Relaxed surfaces of Cu2SiSe3 (Cc)

Miller indices refer to the conventional cell with roughly a = 6.7 Å, b = 11.7 Å, c = 6.7 Å, beta = 108.5°. A slab's termination, or an adsorbate's site, needn't be the most stable one. Unless it was free, the lattice is the bulk crystal's, which may come from another functional.

A (110) slab (16 Cu, 24 Se and 8 Si atoms), relaxed in r2SCAN with the first 18 atoms held:
48
Lattice="6.6819 0 0 2.1182 13.3271 0 0 0 25.2829" pbc="T T F"
Si 6.578 6.116 10.667
Si 7.637 12.78 10.667
Se 2.14 5.633 11.405
Se 3.199 12.297 11.405
Cu 2.286 1.052 11.658
Cu 3.345 7.716 11.658
Se 4.542 0.653 12.315
Se 5.602 7.316 12.315
Cu 5.615 2.763 12.641
Cu 6.674 9.427 12.641
Se 1.213 2.428 13.306
Se 2.273 9.092 13.306
Cu 2.274 4.551 13.607
Cu 3.333 11.214 13.607
Se 4.554 4.179 14.251
Se 5.613 10.842 14.251
Cu 5.627 6.312 14.497
Cu 6.686 12.976 14.497
Se 3.271 5.352 7.647
Se 4.674 11.758 7.566
Cu 2.772 12.861 7.95
Cu 3.071 0.538 8.444
Se 6.762 7.045 8.639
Cu 4.425 7.131 8.602
Se 5.507 0.619 8.684
Se 3.29 8.963 9.539
Cu 7.644 9.004 9.547
Se 2.225 2.359 9.592
Cu 6.606 2.5 9.562
Si 3.205 4.461 9.614
Si 4.281 10.991 9.684
Se 5.364 4.1 10.639
Se 6.487 10.712 10.599
Se 1.21 6.012 15.196
Se 2.261 12.684 15.193
Si 1.128 1.417 15.313
Si 2.274 8.021 15.307
Se 3.387 1.136 15.96
Se 4.456 7.628 16.128
Si 5.602 9.683 16.215
Si 4.567 3.279 16.335
Cu 1.731 4.397 16.815
Cu 2.788 11.1 16.817
Se 6.775 2.633 17.004
Se 7.836 9.266 16.951
Cu 5.181 12.656 17.26
Se 3.711 4.286 18.057
Se 4.718 10.634 18.103
